Relaxed surfaces of La3P2Se (P-3m1)

Miller indices refer to the conventional cell with roughly a = 4.3 Å, c = 10.6 Å. A slab's termination, or an adsorbate's site, needn't be the most stable one. Unless it was free, the lattice is the bulk crystal's, which may come from another functional.

A (10-12) slab (9 La, 6 P and 3 Se atoms), relaxed in r2SCAN:
18
Lattice="4.2898 0 0 0 12.938 0 0 0 21.9047" pbc="T T F"
Se 0 4.325 7.792
P 0 8.67 7.915
P 0 0.055 7.956
La 2.145 2.046 7.988
La 2.145 6.657 8.031
La 2.145 10.803 8.06
P 2.145 6.517 10.917
La 0 12.853 10.947
Se 2.145 2.202 10.952
La 0 4.489 10.958
La 0 8.671 10.952
P 2.145 10.825 10.988
La 2.145 6.539 13.844
La 2.145 2.358 13.917
P 0 4.348 13.949
La 2.145 10.685 13.873
P 0 8.671 13.99
Se 0 0.079 14.113

A (10-12) slab with H added as an adsorbate (1 H, 18 La, 12 P and 6 Se atoms), relaxed in r2SCAN with the first 22 atoms held:
37
Lattice="8.5797 0 0 0 12.938 0 0 0 21.9047" pbc="T T F"
Se 0 4.325 6.542
Se 4.29 4.325 6.542
P 0 0.055 6.706
P 4.29 0.055 6.706
La 2.145 2.046 6.738
La 6.435 2.046 6.738
P 0 8.67 6.665
P 4.29 8.67 6.665
La 2.145 6.657 6.781
La 6.435 6.657 6.781
La 2.145 10.803 6.81
La 6.435 10.803 6.81
Se 2.145 2.202 9.702
Se 6.435 2.202 9.702
P 2.145 6.517 9.667
P 6.435 6.517 9.667
La 0 8.671 9.702
La 4.29 8.671 9.702
P 2.145 10.825 9.738
P 6.435 10.825 9.738
La 0 12.853 9.697
La 4.29 12.853 9.697
La 4.301 4.488 9.689
La 8.569 4.488 9.689
P 0.145 4.353 12.56
P 4.144 4.353 12.56
La 2.145 6.548 12.585
La 2.145 10.684 12.621
La 6.435 10.683 12.629
La 2.145 2.32 12.652
La 6.435 6.422 12.728
P 4.302 8.667 12.744
P 8.568 8.667 12.745
La 6.435 2.536 12.846
Se 4.317 0.089 12.856
Se 8.552 0.089 12.856
H 6.435 4.463 14.018

A (10-12) slab with H added as an adsorbate (1 H, 18 La, 12 P and 6 Se atoms), relaxed in r2SCAN with the first 22 atoms held:
37
Lattice="8.5797 0 0 0 12.938 0 0 0 21.9047" pbc="T T F"
Se 0 4.325 6.542
Se 4.29 4.325 6.542
P 0 0.055 6.706
P 4.29 0.055 6.706
La 2.145 2.046 6.738
La 6.435 2.046 6.738
P 0 8.67 6.665
P 4.29 8.67 6.665
La 2.145 6.657 6.781
La 6.435 6.657 6.781
La 2.145 10.803 6.81
La 6.435 10.803 6.81
Se 2.145 2.202 9.702
Se 6.435 2.202 9.702
P 2.145 6.517 9.667
P 6.435 6.517 9.667
La 0 8.671 9.702
La 4.29 8.671 9.702
P 2.145 10.825 9.738
P 6.435 10.825 9.738
La 0 12.853 9.697
La 4.29 12.853 9.697
La 0 4.482 9.711
La 4.29 4.471 9.701
La 2.172 6.516 12.581
La 6.407 6.516 12.581
La 2.191 10.738 12.612
La 6.387 10.74 12.613
La 2.137 2.363 12.658
La 6.443 2.362 12.658
P 0 4.363 12.702
P 4.29 4.37 12.699
P 4.289 8.685 12.74
P -0.001 8.737 12.762
Se 0 0.091 12.877
Se 4.289 0.097 12.87
H 0.001 7.53 13.63

A (10-12) slab with H added as an adsorbate (1 H, 18 La, 12 P and 6 Se atoms), relaxed in r2SCAN with the first 22 atoms held:
37
Lattice="8.5797 0 0 0 12.938 0 0 0 21.9047" pbc="T T F"
Se 0 4.325 6.542
Se 4.29 4.325 6.542
P 0 0.055 6.706
P 4.29 0.055 6.706
La 2.145 2.046 6.738
La 6.435 2.046 6.738
P 0 8.67 6.665
P 4.29 8.67 6.665
La 2.145 6.657 6.781
La 6.435 6.657 6.781
La 2.145 10.803 6.81
La 6.435 10.803 6.81
Se 2.145 2.202 9.702
Se 6.435 2.202 9.702
P 2.145 6.517 9.667
P 6.435 6.517 9.667
La 0 8.671 9.702
La 4.29 8.671 9.702
P 2.145 10.825 9.738
P 6.435 10.825 9.738
La 0 12.853 9.697
La 4.29 12.853 9.697
La 0.011 4.477 9.722
La 4.279 4.477 9.722
La 2.145 6.546 12.613
La 6.435 6.552 12.61
La 2.145 10.698 12.635
La 6.435 10.691 12.63
La 6.435 2.372 12.708
P 4.325 4.381 12.665
P 8.544 4.381 12.665
P 0.007 8.676 12.733
P 4.282 8.676 12.733
Se 4.317 0.057 12.803
Se 8.552 0.057 12.803
La 2.145 2.35 13.031
H 2.146 2.156 15.153
